Relaxed point defects in AuO (C2/m)

Each is one defect in a periodic cell, named by the atoms that it adds and removes. Nearby atoms may have rearranged, and its site needn't be the most stable one. Unless it was free, the lattice is the bulk crystal's, which may come from another functional.

One interstitial F atom (Au30FO30, charge +1), loosely relaxed in r2SCAN+rVV10:
61
Lattice="-7.2515 0 6.0972 -2.229 7.6505 -6.1864 -2.229 -7.6505 -6.1864" pbc="T T T"
O -5.36 -0.087 -10.53
Au -8.086 -0.003 -9.306
Au -4.954 1.471 -9.276
Au -4.899 -1.557 -9.248
O -4.589 3.074 -8.104
O -4.469 -3.058 -7.97
O -4.492 -0.03 -7.995
O -7.672 1.528 -8.045
Au -2.228 -5.102 -6.17
Au -5.402 -3.057 -6.185
Au -8.534 -1.532 -6.192
Au -5.384 -0.02 -6.187
Au -8.554 1.549 -6.237
Au -2.262 1.669 -6.165
Au -5.377 3.061 -6.24
Au -2.233 4.588 -6.163
Au -2.267 7.511 -6.168
O -6.275 -6.119 -4.373
O -3.176 -4.758 -4.396
O -6.269 -3.06 -4.372
O -3.168 -1.364 -4.395
O -6.267 -0.004 -4.378
O -9.441 1.564 -4.427
O -6.229 3.057 -4.397
O -6.225 6.122 -4.396
O -9.313 -1.547 -4.328
O -3.13 1.614 -4.342
O -3.1 4.589 -4.342
Au -2.73 -3.059 -3.244
Au -9.024 3.085 -3.167
Au -5.845 -4.591 -3.118
Au -5.84 -1.53 -3.118
Au -8.985 0.059 -3.149
Au -2.724 0.06 -3.086
Au -5.854 1.532 -3.123
Au -2.67 3.089 -3.06
Au -5.852 4.59 -3.126
Au -8.952 -3.065 -2.998
O -5.383 -3.06 -1.874
O -2.352 -1.54 -1.915
O -5.433 0.004 -1.862
O -8.622 1.608 -1.875
O -5.474 3.061 -1.857
O -8.605 4.588 -1.88
O -5.473 6.119 -1.855
O -8.537 -4.768 -1.849
O -8.527 -1.359 -1.848
O -2.27 1.565 -1.804
Au -6.233 -3.065 -0.051
Au -3.145 -1.526 -0.053
Au -9.468 -1.022 -0.068
Au -6.308 -0.025 -0.051
F -9.288 -3.062 -0.023
Au -3.168 1.555 0.002
Au -6.306 3.055 -0.007
O -7.168 -3.067 1.732
O -7.205 -0.046 1.755
O -7.09 3.066 1.855
Au -6.795 -1.564 3.017
Au -6.758 1.463 3.033
O -6.395 -0.084 4.308
